Relaxed structures: I41/amd Sn(110) on Fm-3m PtSn2(111)

6 cells of Sn(110) on 4 of PtSn2(111), with [1-10] along [1-21]; the film is strained by −4.2% and −4.5% in the plane and +4.1% along its normal. The learned potential PET-MAD placed the film on the substrate, for up to three pairs of terminations. DFT then relaxed up to 6 Å on each side of the interface, with the rest of the substrate held and the rest of the film rigid, and the same atoms of each slab alone.

The interface (Pt16Sn68), relaxed in r2SCAN+rVV10:
84
Lattice="0 7.9057 0 -9.1287 0 0 0 0 40.32" pbc="T T F"
Sn -4.565 2.623 7.143
Sn -0.001 2.623 7.143
Sn -6.847 6.576 7.143
Sn -2.283 6.576 7.143
Pt -6.846 3.944 8.246
Pt -2.282 3.944 8.246
Pt -4.564 7.897 8.246
Pt 0 7.897 8.246
Sn -6.845 1.31 9.026
Sn -2.28 1.31 9.026
Sn -9.127 5.263 9.026
Sn -4.563 5.263 9.026
Sn -6.847 3.952 10.953
Sn -2.283 3.952 10.953
Sn -4.565 7.904 10.953
Sn -0.001 7.904 10.953
Pt -6.846 1.318 11.869
Pt -2.282 1.318 11.869
Pt -4.564 5.27 11.869
Pt 0 5.27 11.869
Sn -4.564 2.635 12.801
Sn 0 2.635 12.801
Sn -6.846 6.588 12.801
Sn -2.282 6.588 12.801
Sn -6.846 1.318 14.664
Sn -2.282 1.318 14.664
Sn -4.564 5.27 14.664
Sn 0 5.27 14.664
Pt -4.564 2.63 15.589
Pt -0.001 2.622 15.596
Pt -6.85 6.58 15.593
Pt -2.277 6.601 15.595
Sn -4.566 0.01 16.515
Sn -6.848 3.954 16.525
Sn -2.278 3.987 16.504
Sn -9.122 0.007 16.557
Sn -4.538 2.679 18.401
Sn -0.008 2.653 18.411
Sn -6.845 6.6 18.404
Sn -2.259 6.682 18.432
Pt -4.584 0.048 19.207
Pt -6.848 4.013 19.247
Pt -2.27 4.036 19.183
Pt -9.074 0.059 19.305
Sn -6.786 1.31 20.3
Sn -0.034 5.207 20.335
Sn -4.527 5.285 20.313
Sn -2.304 1.377 20.402
Sn -6.851 3.681 22.048
Sn -8.612 7.492 22.152
Sn -5.479 7.319 22.37
Sn -0.744 3.158 22.648
Sn -3.834 3.254 22.625
Sn -2.434 7.181 22.763
Sn -5.253 1.449 24.624
Sn -6.726 5.53 24.587
Sn -8.268 1.425 24.711
Sn -3.688 5.309 24.747
Sn -0.593 5.336 24.671
Sn -2.19 1.367 24.772
Sn -5.597 3.531 26.758
Sn -2.509 3.487 26.824
Sn -0.926 7.399 26.828
Sn -4.014 7.477 26.764
Sn -8.594 3.452 26.864
Sn -7.03 7.415 26.86
Sn -6.608 1.558 28.927
Sn -3.565 1.558 28.927
Sn -0.522 1.558 28.927
Sn -8.13 5.511 28.927
Sn -5.087 5.511 28.927
Sn -2.044 5.511 28.927
Sn -7.373 3.534 31.124
Sn -4.33 3.534 31.124
Sn -1.287 3.534 31.124
Sn -8.894 7.487 31.124
Sn -5.852 7.487 31.124
Sn -2.809 7.487 31.124
Sn -8.124 1.555 33.221
Sn -5.081 1.555 33.221
Sn -2.038 1.555 33.221
Sn -6.603 5.508 33.221
Sn -3.56 5.508 33.221
Sn -0.517 5.508 33.221

The strained slab of I41/amd Sn(110) alone (Sn36), relaxed in r2SCAN+rVV10:
36
Lattice="0 7.9057 0 -9.1287 0 0 0 0 24" pbc="T T F"
Sn -6.751 3.247 6.715
Sn -3.708 3.248 6.715
Sn -0.665 3.247 6.714
Sn -8.272 7.201 6.715
Sn -5.229 7.201 6.715
Sn -2.186 7.2 6.715
Sn -8.239 1.406 8.761
Sn -5.197 1.406 8.762
Sn -2.154 1.406 8.761
Sn -6.718 5.359 8.761
Sn -3.675 5.359 8.762
Sn -0.632 5.358 8.761
Sn -8.346 3.489 10.974
Sn -5.303 3.489 10.974
Sn -2.26 3.489 10.974
Sn -6.824 7.441 10.974
Sn -3.781 7.441 10.974
Sn -0.738 7.441 10.974
Sn -6.611 1.61 13.048
Sn -3.568 1.61 13.048
Sn -0.525 1.61 13.048
Sn -8.132 5.563 13.048
Sn -5.089 5.563 13.048
Sn -2.046 5.563 13.048
Sn -7.375 3.586 15.245
Sn -4.333 3.586 15.245
Sn -1.29 3.586 15.245
Sn -8.897 7.539 15.245
Sn -5.854 7.539 15.245
Sn -2.811 7.539 15.245
Sn -8.127 1.607 17.341
Sn -5.084 1.607 17.341
Sn -2.041 1.607 17.341
Sn -6.605 5.559 17.341
Sn -3.562 5.559 17.341
Sn -0.52 5.559 17.341
